Relaxed structures: P213 CoSi(100) on P42/mcm AgTaF6(001)

5 cells of CoSi(100) on 4 of AgTaF6(001), with [012] along [100]; the film is strained by +1.2% and +1.2% in the plane and −0.6% along its normal. The learned potential PET-MAD placed the film on the substrate, for up to three pairs of terminations. DFT then relaxed up to 6 Å on each side of the interface, with the rest of the substrate held and the rest of the film rigid, and the same atoms of each slab alone.

The strained slab of P213 CoSi(100) alone (60 Co and 60 Si atoms), relaxed in r2SCAN+rVV10:
120
Lattice="9.9017 0 0 0 9.9017 0 0 0 25.6" pbc="T T F"
Si 9.441 1.71 7.037
Si 3.5 3.691 7.037
Si 7.46 5.671 7.037
Si 1.519 7.651 7.037
Si 5.48 9.632 7.037
Co 3.775 1.335 7.078
Co 7.736 3.316 7.078
Co 1.795 5.296 7.078
Co 5.755 7.276 7.078
Co 9.716 9.257 7.078
Si 1.83 0.289 7.642
Si 5.791 2.269 7.642
Si 9.752 4.249 7.642
Si 3.811 6.23 7.642
Si 7.771 8.21 7.642
Co 7.52 0.7 7.844
Co 1.579 2.68 7.844
Co 5.539 4.66 7.844
Co 9.5 6.641 7.844
Co 3.559 8.621 7.844
Si 4.188 0.523 9.145
Co 0.047 0.89 9.126
Si 8.149 2.503 9.145
Co 4.007 2.87 9.126
Si 2.208 4.483 9.145
Co 7.968 4.851 9.126
Si 6.168 6.464 9.145
Co 2.027 6.831 9.126
Si 0.227 8.444 9.145
Co 5.988 8.811 9.126
Si 1.967 1.867 9.94
Si 5.928 3.848 9.94
Si 9.888 5.828 9.94
Si 3.947 7.809 9.94
Si 7.908 9.789 9.94
Co 6.143 1.431 9.992
Co 0.202 3.412 9.992
Co 4.162 5.392 9.992
Co 8.123 7.372 9.992
Co 2.182 9.353 9.992
Co 3.752 1.275 11.27
Si 9.512 1.628 11.318
Co 7.713 3.256 11.27
Si 3.571 3.608 11.318
Co 1.772 5.236 11.27
Si 7.532 5.589 11.318
Co 5.732 7.216 11.27
Si 1.591 7.569 11.318
Co 9.693 9.197 11.27
Si 5.551 9.549 11.318
Si 1.84 0.263 12.121
Si 5.801 2.243 12.121
Si 9.761 4.223 12.121
Si 3.82 6.204 12.121
Si 7.781 8.184 12.121
Co 7.563 0.712 12.169
Co 1.622 2.692 12.169
Co 5.583 4.672 12.169
Co 9.543 6.652 12.169
Co 3.602 8.633 12.169
Co 0.06 0.854 13.43
Co 4.021 2.834 13.43
Co 7.981 4.815 13.43
Co 2.041 6.795 13.43
Co 6.001 8.775 13.43
Si 4.188 0.507 13.484
Si 8.148 2.487 13.484
Si 2.207 4.468 13.484
Si 6.168 6.448 13.484
Si 0.227 8.428 13.484
Co 6.139 1.425 14.329
Si 1.956 1.866 14.286
Co 0.198 3.405 14.329
Si 5.917 3.846 14.286
Co 4.159 5.385 14.329
Si 9.878 5.827 14.286
Co 8.119 7.366 14.329
Si 3.937 7.807 14.286
Co 2.178 9.346 14.329
Si 7.897 9.787 14.286
Co 3.737 1.267 15.573
Co 7.698 3.247 15.573
Co 1.757 5.228 15.573
Co 5.718 7.208 15.573
Co 9.678 9.188 15.573
Si 9.506 1.627 15.652
Si 3.565 3.608 15.652
Si 7.525 5.588 15.652
Si 1.584 7.568 15.652
Si 5.545 9.549 15.652
Co 7.573 0.691 16.444
Co 1.632 2.672 16.444
Co 5.592 4.652 16.444
Co 9.553 6.632 16.444
Co 3.612 8.613 16.444
Si 1.839 0.257 16.454
Si 5.8 2.237 16.454
Si 9.761 4.218 16.454
Si 3.82 6.198 16.454
Si 7.78 8.178 16.454
Co 0.016 0.841 17.721
Co 3.977 2.821 17.721
Co 7.937 4.801 17.721
Co 1.996 6.782 17.721
Co 5.957 8.762 17.721
Si 4.187 0.495 17.948
Si 8.147 2.476 17.948
Si 2.206 4.456 17.948
Si 6.167 6.436 17.948
Si 0.226 8.417 17.948
Co 6.193 1.439 18.507
Co 0.252 3.419 18.507
Co 4.212 5.4 18.507
Co 8.173 7.38 18.507
Co 2.232 9.36 18.507
Si 1.968 1.779 18.572
Si 5.929 3.759 18.572
Si 9.89 5.739 18.572
Si 3.949 7.72 18.572
Si 7.91 9.7 18.572
